Relaxed point defects in Ru2Mg7O9 (P-31m)

Each is one defect in a periodic cell, named by the atoms that it adds and removes. Nearby atoms may have rearranged, and its site needn't be the most stable one. Unless it was free, the lattice is the bulk crystal's, which may come from another functional.

Mg in place of one O atom (Mg22O26Ru6, charge -2, atomic moments summing to 1.9 μB), loosely relaxed in r2SCAN:
54
Lattice="5.2105 0 -7.2986 -2.6052 4.5124 -7.2986 2.6052 4.5124 7.2986" pbc="T T T"
O 2.612 4.51 -11.001
Mg 4.341 4.486 -9.715
Mg 1.691 5.999 -9.69
Mg 4.227 7.448 -9.622
O 3.39 2.997 -8.731
O 0.854 4.399 -8.649
O 3.393 5.903 -8.549
Mg -0.531 5.2 -7.486
Mg 2.61 4.33 -7.369
Ru 5.163 2.953 -7.328
Ru 5.182 5.975 -7.254
Ru 0.44 6.66 -6.272
O 4.314 1.429 -6.005
O 1.774 2.89 -6.006
O 4.364 4.426 -6.033
O 2.083 5.562 -6.033
O 4.298 7.515 -5.995
Mg 0.853 1.518 -4.853
Mg -1.727 3.027 -4.927
Mg 3.466 2.973 -4.857
Mg 0.882 4.487 -4.876
Mg 3.494 5.972 -4.851
Mg 3.452 9.011 -4.856
Mg 6.084 1.554 -4.845
Mg 6.042 4.552 -4.813
Mg 0.861 7.547 -4.328
O 0.007 3.025 -3.651
O 5.217 2.977 -3.659
O 5.192 6.025 -3.724
O 2.603 1.47 -3.641
O 2.596 4.461 -3.643
O 2.628 7.507 -3.6
O -0.008 6.015 -3.344
Mg -0.882 1.552 -2.507
Mg 4.364 4.474 -2.495
Mg 4.308 7.449 -2.47
Mg 1.756 2.988 -2.402
Mg 1.749 5.957 -2.316
O 6.131 4.603 -1.477
O 0.795 1.417 -1.404
O 3.493 3.077 -1.424
O 3.518 5.869 -1.409
O 0.808 7.581 -1.295
O 0.912 4.471 -1.222
Mg 7.498 4.42 -0.057
Ru 5.118 2.99 0.02
Mg 2.662 4.534 -0.013
Ru 5.188 5.985 -0.048
Ru 2.551 7.469 0.175
O 1.464 3.28 1.217
O 4.34 4.618 1.312
O 1.696 5.958 1.322
O 2.591 4.573 3.659
Mg 4.343 4.516 4.797

Mg in place of one O atom (Mg22O26Ru6, charge -4), loosely relaxed in r2SCAN:
54
Lattice="5.2105 0 -7.2986 -2.6052 4.5124 -7.2986 2.6052 4.5124 7.2986" pbc="T T T"
O 2.579 4.482 -11.01
Mg 4.332 4.437 -9.689
Mg 1.689 5.97 -9.708
Mg 4.079 7.306 -9.585
O 3.43 2.986 -8.767
O 0.85 4.416 -8.644
O 3.339 5.812 -8.523
Mg -0.417 5.38 -7.48
Mg 5.101 8.646 -7.547
Mg 2.661 4.281 -7.324
Ru 0.659 6.775 -6.157
O 4.383 1.388 -6.022
O 1.841 2.889 -6.026
O 4.326 4.266 -5.957
O 2.071 5.414 -5.968
O 4.236 7.482 -5.997
Mg 0.851 1.572 -4.935
Mg -1.729 6.012 -4.869
Mg 3.442 5.983 -4.85
Mg 6.025 7.51 -4.911
Mg 3.466 2.943 -4.843
Mg 0.838 4.488 -4.84
Mg 6.013 4.549 -4.832
Mg 0.735 7.566 -4.028
O 2.644 1.5 -3.695
O 5.155 6.01 -3.706
O 2.693 7.548 -3.675
O 5.208 2.946 -3.638
O 0.017 3.041 -3.639
O 2.578 4.496 -3.581
O -0.176 5.853 -3.473
Mg 1.83 0.121 -2.568
Mg 4.344 4.507 -2.474
Mg 4.293 7.464 -2.471
Mg 1.748 3.04 -2.439
Mg 1.685 6.044 -2.201
O 0.689 7.759 -2.059
O 0.876 1.479 -1.453
O 3.463 3.059 -1.48
O 6.167 4.599 -1.478
O 3.501 5.923 -1.346
O 0.928 4.467 -1.203
Ru 5.106 3.065 -0.093
Ru 5.255 6.019 -0.076
Ru 0.035 2.913 -0.007
Mg 2.652 4.53 -0.016
Ru 0.036 6.004 0.1
Ru 2.373 7.513 0.248
O 4.354 4.693 1.209
O 1.552 3.22 1.304
O 1.677 5.946 1.312
Mg 6.042 4.468 2.346
O 2.542 4.789 3.457
Mg 1.77 6.036 4.767

Mg in place of one O atom (Mg22O26Ru6, charge +1, atomic moments summing to 1 μB), loosely relaxed in r2SCAN:
54
Lattice="5.2105 0 -7.2986 -2.6052 4.5124 -7.2986 2.6052 4.5124 7.2986" pbc="T T T"
O 2.789 4.511 -11.131
Mg -0.8 4.51 -9.725
O 3.467 3.032 -8.611
O 0.954 4.53 -8.59
O 3.476 5.997 -8.611
Ru 2.592 1.531 -7.32
Mg 2.611 4.514 -7.324
Ru 2.601 7.502 -7.32
Ru -0.106 3.14 -7.075
Ru -0.062 5.9 -7.141
O 4.511 1.387 -6.024
O 1.77 3.012 -6.028
O 4.306 4.506 -6.038
O 1.783 6.012 -6.033
O 4.487 7.625 -6.033
Mg -1.78 4.516 -5.768
Mg 0.933 1.477 -4.865
Mg 3.473 3.003 -4.873
Mg 0.925 4.513 -4.855
Mg 6.057 4.501 -4.883
Mg 3.479 6.022 -4.873
Mg 0.936 7.537 -4.867
Mg 3.47 9.023 -4.861
O 2.659 1.493 -3.667
O 2.59 4.512 -3.675
O 2.659 7.531 -3.662
O 0.036 2.952 -3.627
O 5.177 3.07 -3.632
O 5.18 5.954 -3.638
O 0.034 6.061 -3.636
Mg -0.831 4.509 -2.472
Mg 4.298 4.515 -2.466
Mg -0.865 1.511 -2.448
Mg 4.315 1.565 -2.394
Mg 1.754 2.986 -2.425
Mg 1.757 6.038 -2.417
Mg -0.863 7.512 -2.445
Mg 4.31 7.468 -2.391
O 6.013 4.518 -1.4
O 0.845 1.461 -1.314
O 3.464 3.075 -1.296
O 0.882 4.508 -1.297
O 3.469 5.949 -1.296
O 0.84 7.562 -1.313
Mg 7.597 4.509 -0.4
Ru 0.017 3.003 -0.034
Mg 2.64 4.508 -0.037
Ru 0.022 6.013 -0.028
O 1.787 3.099 1.261
O 4.354 4.511 1.26
O 1.79 5.862 1.27
Mg 0.975 1.91 2.6
Mg 0.988 7.101 2.581
O 2.616 4.504 3.644

Mg in place of one O atom (Mg22O26Ru6, charge -1, atomic moments summing to 0.9 μB), loosely relaxed in r2SCAN:
54
Lattice="5.2105 0 -7.2986 -2.6052 4.5124 -7.2986 2.6052 4.5124 7.2986" pbc="T T T"
O 2.621 4.502 -11.013
Mg 1.708 5.98 -9.742
Mg 4.232 7.445 -9.634
O 3.383 2.991 -8.72
O 0.873 4.419 -8.657
O 3.411 5.922 -8.551
Mg -0.429 5.335 -7.539
Mg 2.622 4.344 -7.369
Ru 5.147 2.95 -7.333
Ru 5.194 5.955 -7.275
Ru 2.571 7.458 -7.34
Ru -0.09 3.029 -7.135
O 2.148 5.772 -6.166
O 4.338 1.411 -6.007
O 1.745 2.959 -6.016
O 4.336 4.429 -6.035
O 4.308 7.504 -6.022
Mg 3.466 2.964 -4.87
Mg 0.874 4.528 -4.892
Mg 3.458 8.993 -4.867
Mg 6.076 1.558 -4.833
Mg 6.03 4.558 -4.801
Mg 3.507 5.976 -4.842
Mg 0.859 7.529 -4.239
O 2.589 1.46 -3.666
O -0.001 3.007 -3.655
O 2.583 4.482 -3.681
O 5.191 6.002 -3.688
O 5.207 2.978 -3.645
O 2.645 7.503 -3.592
O -0.018 5.984 -3.344
Mg 4.33 4.461 -2.49
Mg 6.903 6.028 -2.468
Mg 4.303 7.44 -2.454
Mg 1.738 2.974 -2.433
Mg -0.865 4.458 -2.422
Mg 1.746 5.935 -2.311
O 0.77 1.396 -1.387
O 3.501 3.017 -1.43
O 3.497 5.864 -1.373
O 6.054 4.504 -1.334
O 0.816 7.547 -1.305
O 0.917 4.444 -1.233
Mg 7.599 4.409 -0.04
Mg 2.633 4.539 -0.017
Ru 5.175 6.008 -0.02
Ru 3.022 2.241 1.087
O 1.403 3.276 1.243
O 4.367 4.567 1.262
O 1.715 5.969 1.308
Mg 3.46 6.022 2.432
Mg 0.885 7.512 2.401
O 2.561 4.559 3.701
Mg 4.349 4.511 4.808

Mg in place of one O atom (Mg22O26Ru6, charge -3, atomic moments summing to 1 μB), loosely relaxed in r2SCAN:
54
Lattice="5.2105 0 -7.2986 -2.6052 4.5124 -7.2986 2.6052 4.5124 7.2986" pbc="T T T"
O 2.622 4.512 -10.987
Mg 1.725 5.978 -9.679
Mg 4.265 7.482 -9.617
O 3.365 2.981 -8.725
O 0.875 4.404 -8.684
O 3.429 5.935 -8.55
Mg -0.606 5.077 -7.594
Ru 5.141 2.98 -7.342
Mg 2.648 4.322 -7.343
Ru 2.6 7.466 -7.304
Ru 0.344 6.449 -6.255
O 2.198 5.797 -6.224
O 4.285 1.413 -5.99
O 1.805 2.947 -5.982
O 4.322 7.534 -5.969
O 4.27 4.302 -5.899
Mg 6.059 1.561 -4.87
Mg -1.713 3.027 -4.917
Mg 3.522 5.939 -4.865
Mg 3.463 8.986 -4.853
Mg 3.46 2.924 -4.819
Mg 0.868 4.49 -4.829
Mg 6.004 4.52 -4.834
Mg 0.836 7.519 -4.375
O 2.609 1.479 -3.671
O 2.589 4.465 -3.671
O 5.189 6.011 -3.707
O -0.002 3.034 -3.639
O 5.228 2.957 -3.62
O 2.622 7.517 -3.63
O 0.036 6.043 -3.263
Mg 1.734 0.071 -2.601
Mg 4.331 4.465 -2.51
Mg 6.915 6.049 -2.503
Mg 4.294 7.446 -2.471
Mg 1.765 3.013 -2.409
Mg -0.837 4.496 -2.382
Mg 1.71 6.087 -2.186
O 0.799 1.519 -1.462
O 3.521 3.041 -1.402
O 6.042 4.576 -1.42
O 3.523 5.857 -1.423
O 0.802 7.904 -1.384
O 0.961 4.43 -1.234
Mg 2.654 4.441 0.005
Mg 7.463 4.424 -0.028
Ru 0.068 5.975 0.032
Ru 5.161 5.999 -0.03
Ru 2.56 7.406 0.275
O 1.454 3.271 1.194
O 4.35 4.549 1.291
O 1.7 5.92 1.378
Mg 3.445 6.031 2.417
O 2.568 4.585 3.615

Ru in place of one O atom (Mg21O26Ru7, charge +2), loosely relaxed in r2SCAN:
54
Lattice="5.2105 0 -7.2986 -2.6052 4.5124 -7.2986 2.6052 4.5124 7.2986" pbc="T T T"
Mg 3.463 3.004 -12.137
Mg 0.838 4.51 -12.071
Mg 3.467 6.011 -12.149
O 2.608 4.511 -10.934
Mg 1.761 6.02 -9.751
Mg 1.758 3.004 -9.747
O 3.499 2.986 -8.53
O 1.092 4.515 -8.504
O 3.506 6.039 -8.525
Mg 2.741 4.512 -7.288
Ru 0.254 6.184 -7.209
Ru -0.898 4.482 -6.956
O 4.203 1.517 -6.03
O 1.868 3.027 -5.975
O 4.364 4.521 -6.016
O 1.843 6.004 -5.981
O 4.195 7.497 -6.029
Mg 0.878 1.481 -4.769
Mg 3.505 3.005 -4.805
Mg 0.886 4.511 -4.775
Mg 3.497 6.017 -4.805
Mg 0.874 7.537 -4.777
O 5.22 2.989 -3.686
O 2.594 4.513 -3.669
O 5.219 6.033 -3.681
O 2.596 1.488 -3.599
O 0.01 3.004 -3.624
O 0.006 6.016 -3.627
O 2.592 7.534 -3.596
Mg 6.911 3 -2.482
Mg 4.312 4.515 -2.547
Mg 6.922 6.026 -2.474
Mg 1.713 2.997 -2.437
Mg -0.852 4.512 -2.426
Mg 1.705 6.032 -2.434
O 3.468 3.104 -1.38
O 5.915 4.517 -1.357
O 3.464 5.922 -1.374
O 0.778 1.421 -1.261
O 0.726 7.627 -1.274
O 0.904 4.516 -1.222
Ru 0.045 2.979 0.042
Ru 5.122 3.002 0.002
Mg 2.616 4.501 -0.031
Mg 7.252 4.504 0.001
Ru 5.131 6.019 0.004
Ru 0.055 6.056 0.045
Ru 2.875 7.312 0.124
O 1.817 3.069 1.261
O 4.302 4.512 1.289
O 1.808 5.926 1.269
Mg 0.881 4.507 2.442
O 2.588 4.512 3.658
Mg 4.326 4.511 4.866

Ru in place of one O atom (Mg21O26Ru7, charge -2, atomic moments summing to 1.9 μB), loosely relaxed in r2SCAN:
54
Lattice="5.2105 0 -7.2986 -2.6052 4.5124 -7.2986 2.6052 4.5124 7.2986" pbc="T T T"
Mg 3.458 3.01 -12.128
Mg 0.85 4.509 -12.11
Mg 3.462 6.008 -12.132
O 2.566 4.51 -10.886
Mg 4.337 4.511 -9.725
Mg -0.891 4.511 -9.612
O 3.447 3.025 -8.572
O 1.009 4.51 -8.595
O 3.446 6.003 -8.573
Ru 5.214 6.035 -7.283
Mg 2.624 4.513 -7.242
Ru -0.703 4.504 -6.531
O 4.257 1.5 -6.013
O 4.378 4.511 -5.983
O 4.248 7.513 -6.014
O 1.972 3.018 -5.916
O 1.968 6.01 -5.915
Mg 0.879 1.52 -4.836
Mg 3.532 2.996 -4.803
Mg 0.967 4.51 -4.752
Mg 3.529 6.022 -4.801
Mg 0.879 7.502 -4.837
O 5.218 2.983 -3.671
O 2.628 4.507 -3.652
O 5.217 6.039 -3.67
O 2.601 1.481 -3.609
O 0.008 2.998 -3.608
O 0.007 6.022 -3.609
O 2.598 7.542 -3.609
Mg 6.892 2.992 -2.498
Mg 4.337 4.513 -2.52
Mg 6.893 6.031 -2.497
Mg 4.319 1.504 -2.414
Mg 1.7 2.959 -2.411
Mg 1.695 6.063 -2.411
Mg 4.316 7.516 -2.412
O 0.666 1.49 -1.406
O 3.479 3.151 -1.434
O 5.985 4.514 -1.375
O 3.465 5.871 -1.449
O 0.663 7.535 -1.406
O 0.89 4.51 -1.267
Mg 7.504 4.513 -0.112
Ru 2.769 1.711 0.028
Ru 0.004 2.988 0.014
Ru 5.17 3.008 -0.002
Mg 2.611 4.509 -0.03
Ru 5.172 6.022 0.003
Ru 2.77 7.294 0.034
O 1.738 3.142 1.319
O 4.316 4.512 1.305
O 1.733 5.869 1.318
Mg 0.882 4.507 2.44
O 2.577 4.511 3.626

Ru in place of one O atom (Mg21O26Ru7, charge -4), loosely relaxed in r2SCAN:
54
Lattice="5.2105 0 -7.2986 -2.6052 4.5124 -7.2986 2.6052 4.5124 7.2986" pbc="T T T"
O 2.629 4.556 -10.998
Mg 1.789 3.134 -9.897
Mg 4.293 4.526 -9.771
Mg 4.262 1.574 -9.746
Mg -0.861 4.518 -9.705
O 0.993 4.611 -8.758
O 3.34 3.198 -8.696
O 3.439 6.048 -8.564
Ru 2.564 1.806 -7.27
Mg 2.521 4.521 -7.285
Ru 5.199 5.979 -7.3
Ru -0.413 4.291 -6.624
O 4.42 4.442 -5.969
O 1.982 5.996 -5.951
O 4.285 7.516 -6.025
O 4.462 1.389 -5.937
O 1.947 3.099 -5.779
Mg 3.468 0.047 -4.901
Mg 0.863 1.599 -4.858
Mg -1.669 6.023 -4.851
Mg 3.597 2.966 -4.847
Mg 6.069 4.524 -4.751
Mg 3.558 5.975 -4.844
Mg 1.043 7.509 -4.794
Mg 1.02 4.525 -4.727
O 2.631 1.501 -3.657
O 2.657 7.554 -3.698
O -0.002 3.013 -3.605
O 5.216 3.009 -3.616
O 2.649 4.514 -3.633
O 0.022 5.988 -3.586
O 5.171 6.049 -3.622
Mg 4.338 1.54 -2.461
Mg 6.89 3.049 -2.488
Mg 1.739 2.965 -2.384
Mg 4.263 4.514 -2.359
Mg 1.585 5.937 -2.403
O 0.718 1.408 -1.507
O 3.506 2.95 -1.388
O 0.645 7.496 -1.389
O 0.665 4.402 -1.314
O 5.987 4.589 -1.328
O 2.986 5.388 -1.259
Ru 2.933 7.277 -0.681
Ru 0.055 2.774 -0.105
Mg 7.63 4.499 -0.091
Ru 5.135 3.042 0.008
Ru 2.296 1.866 0.298
Mg 2.472 4.487 0.277
O 4.334 4.624 1.307
O 1.663 5.922 1.43
O 1.967 3.2 1.74
Mg 0.876 7.519 2.397
O 2.611 4.571 3.72

Ru in place of one O atom (Mg21O26Ru7, charge +1, atomic moments summing to 0.9 μB), loosely relaxed in r2SCAN:
54
Lattice="5.2105 0 -7.2986 -2.6052 4.5124 -7.2986 2.6052 4.5124 7.2986" pbc="T T T"
Mg 0.836 4.513 -12.07
O 2.611 4.508 -10.94
Mg 1.759 3.014 -9.747
O 3.488 2.998 -8.542
O 1.084 4.557 -8.547
O 3.475 6.04 -8.545
Mg 2.717 4.511 -7.274
Ru 0.201 6.139 -7.237
Ru -0.889 4.369 -6.944
O 4.236 1.505 -6.024
O 4.366 4.537 -6
O 1.811 6.02 -5.988
O 4.165 7.494 -6.005
O 1.975 3.048 -5.922
Mg -1.728 5.987 -4.87
Mg 0.884 1.507 -4.799
Mg 3.539 3.006 -4.797
Mg 0.9 4.493 -4.802
Mg 3.483 6.015 -4.805
Mg 0.87 7.535 -4.783
Mg 6.07 7.489 -4.844
O 5.229 2.989 -3.686
O 2.599 4.532 -3.657
O 5.215 6.036 -3.67
O 2.605 1.488 -3.601
O 0.015 3.007 -3.621
O 0.007 6.017 -3.627
O 2.585 7.536 -3.584
Mg -0.873 1.521 -2.465
Mg 4.365 1.516 -2.451
Mg 6.896 3.002 -2.484
Mg 4.319 4.518 -2.539
Mg 1.724 0.012 -2.418
Mg 1.725 3.012 -2.445
Mg -0.853 4.52 -2.427
Mg 1.702 6.045 -2.415
O 3.463 3.111 -1.388
O 5.929 4.538 -1.367
O 3.496 5.901 -1.376
O 0.841 1.487 -1.267
O 0.658 7.657 -1.277
O 0.9 4.533 -1.235
Ru 0.029 3.001 0.039
Ru 5.108 3.011 -0.002
Mg 2.597 4.488 -0.017
Mg 7.255 4.479 0.007
Ru 5.149 6.029 0.013
Ru 0.016 6.068 0.042
Ru 2.896 7.262 0.08
O 1.814 3.04 1.267
O 4.302 4.519 1.297
O 1.765 5.87 1.304
Mg 0.882 4.501 2.444
O 2.595 4.519 3.662

Ru in place of one O atom (Mg21O26Ru7, charge -1, atomic moments summing to 0.9 μB), loosely relaxed in r2SCAN:
54
Lattice="5.2105 0 -7.2986 -2.6052 4.5124 -7.2986 2.6052 4.5124 7.2986" pbc="T T T"
Mg 0.843 4.515 -12.108
Mg 3.454 5.983 -12.128
O 2.558 4.508 -10.873
Mg 1.716 3.015 -9.717
Mg -0.873 4.508 -9.646
O 3.459 3.025 -8.56
O 0.984 4.571 -8.573
O 3.45 6.018 -8.575
Ru 5.214 3.015 -7.272
Mg 2.625 4.519 -7.268
Ru 5.213 6.048 -7.271
Ru -0.718 4.374 -6.531
O 4.261 1.501 -6.033
O 4.336 4.535 -5.992
O 1.803 6.051 -6.007
O 4.198 7.484 -5.998
O 1.964 3.04 -5.935
Mg 0.873 1.522 -4.828
Mg 3.53 2.999 -4.822
Mg 3.465 6.021 -4.827
Mg 0.866 7.526 -4.819
Mg 6.032 7.484 -4.772
Mg 0.931 4.496 -4.733
O 5.226 2.992 -3.688
O 2.61 4.533 -3.67
O 5.211 6.027 -3.659
O 2.609 1.499 -3.627
O 0.023 2.985 -3.572
O 0.003 6.022 -3.619
O 2.589 7.536 -3.62
Mg 6.902 2.991 -2.495
Mg 4.357 4.532 -2.54
Mg -0.853 1.524 -2.448
Mg 4.327 1.53 -2.43
Mg 1.747 3.014 -2.443
Mg -0.863 4.52 -2.416
Mg 1.699 6.067 -2.415
O 3.502 5.891 -1.45
O 3.493 3.174 -1.439
O 6.022 4.541 -1.377
O 0.688 7.542 -1.408
O 0.864 1.559 -1.329
O 0.91 4.532 -1.257
Mg 7.471 4.435 -0.051
Ru 2.704 1.635 0.012
Ru 5.153 3.026 -0.026
Mg 2.62 4.491 -0.032
Ru 5.177 6.024 -0.011
Ru 2.794 7.227 0.057
O 1.775 3.079 1.275
O 4.306 4.52 1.297
O 1.716 5.827 1.329
Mg 0.872 4.487 2.444
O 2.596 4.522 3.652

Ru in place of one O atom (Mg21O26Ru7, charge -3, atomic moments summing to 1 μB), loosely relaxed in r2SCAN:
54
Lattice="5.2105 0 -7.2986 -2.6052 4.5124 -7.2986 2.6052 4.5124 7.2986" pbc="T T T"
O 2.552 4.534 -10.925
Mg 4.278 1.563 -9.776
Mg 1.746 3.02 -9.704
Mg -0.873 4.511 -9.604
O 3.525 3.197 -8.701
O 1.031 4.533 -8.629
O 3.455 6.057 -8.598
Ru 5.193 3 -7.285
Mg 2.65 4.514 -7.284
Ru 5.216 6.049 -7.273
Ru -0.721 4.466 -6.56
O 4.251 1.517 -5.995
O 4.376 4.526 -5.974
O 4.23 7.494 -5.999
O 1.983 3.082 -5.921
O 1.95 5.983 -5.899
Mg 6.033 1.484 -4.868
Mg 0.883 1.495 -4.849
Mg 3.527 3.003 -4.816
Mg 0.975 4.491 -4.777
Mg 6.086 4.492 -4.833
Mg 3.517 6.019 -4.792
Mg 0.839 7.435 -4.8
Mg 6.056 7.515 -4.827
O 5.206 2.988 -3.673
O 5.216 6.039 -3.669
O 2.593 1.493 -3.615
O 0.035 2.991 -3.629
O 2.625 4.506 -3.643
O 0.014 6.025 -3.599
O 2.606 7.52 -3.582
Mg 6.897 3.011 -2.493
Mg 4.347 4.512 -2.523
Mg -0.835 4.567 -2.479
Mg 4.329 1.519 -2.434
Mg 1.701 2.974 -2.416
Mg 1.729 6.058 -2.398
O 3.502 5.882 -1.477
O 0.672 1.509 -1.415
O 3.481 3.165 -1.441
O 6.007 4.489 -1.409
O 0.689 7.524 -1.417
O 0.925 4.53 -1.263
Mg 7.475 4.519 -0.091
Ru 2.752 1.684 0.018
Ru 5.147 3.016 0.019
Mg 2.637 4.484 0.024
Ru 5.181 6.001 -0.018
Ru 2.816 7.241 0.085
O 1.694 5.838 1.341
O 1.682 3.097 1.354
O 4.212 4.36 1.456
Mg 6.015 4.498 2.474
O 2.565 4.512 3.663

Ru in place of one O atom (Mg21O26Ru7, charge -5, atomic moments summing to 0.9 μB), loosely relaxed in r2SCAN:
54
Lattice="5.2105 0 -7.2986 -2.6052 4.5124 -7.2986 2.6052 4.5124 7.2986" pbc="T T T"
O 2.631 4.565 -11.009
Mg 1.772 3.143 -9.931
Mg 4.285 4.527 -9.786
Mg 4.249 1.596 -9.739
Mg -0.866 4.516 -9.671
O 0.995 4.603 -8.763
O 3.317 3.199 -8.74
O 3.444 6.043 -8.573
Ru 2.588 1.779 -7.293
Mg 2.5 4.497 -7.301
Ru 5.199 5.988 -7.299
Ru -0.429 4.249 -6.646
O 4.42 4.453 -5.955
O 1.992 5.984 -5.967
O 4.291 7.524 -6.019
O 4.464 1.41 -5.91
O 1.963 3.086 -5.787
Mg 3.461 0.059 -4.914
Mg -1.656 6.018 -4.868
Mg 3.557 5.981 -4.853
Mg 0.87 1.608 -4.849
Mg 3.6 2.972 -4.843
Mg 1.056 7.492 -4.806
Mg 1.014 4.526 -4.748
Mg 6.061 4.529 -4.734
O 2.63 1.506 -3.653
O 2.667 7.582 -3.746
O 0.003 3.02 -3.608
O 5.214 3.015 -3.611
O 2.648 4.525 -3.635
O 0.034 5.992 -3.581
O 5.165 6.05 -3.629
Mg 4.344 1.524 -2.475
Mg 6.887 3.057 -2.498
Mg 1.584 5.944 -2.366
Mg 1.744 2.977 -2.345
Mg 4.253 4.517 -2.343
O 0.698 1.431 -1.511
O 3.538 2.915 -1.408
O 0.611 7.515 -1.383
O 0.624 4.422 -1.328
O 5.987 4.589 -1.335
O 2.958 5.305 -1.219
Ru 3 7.212 -0.719
Ru 0.067 2.802 -0.089
Mg 7.643 4.532 -0.093
Ru 5.151 3.041 -0.006
Ru 2.31 1.864 0.32
Mg 2.463 4.474 0.342
O 4.332 4.623 1.311
O 1.657 5.924 1.454
O 1.964 3.2 1.788
Mg 0.876 7.525 2.392
O 2.608 4.591 3.734
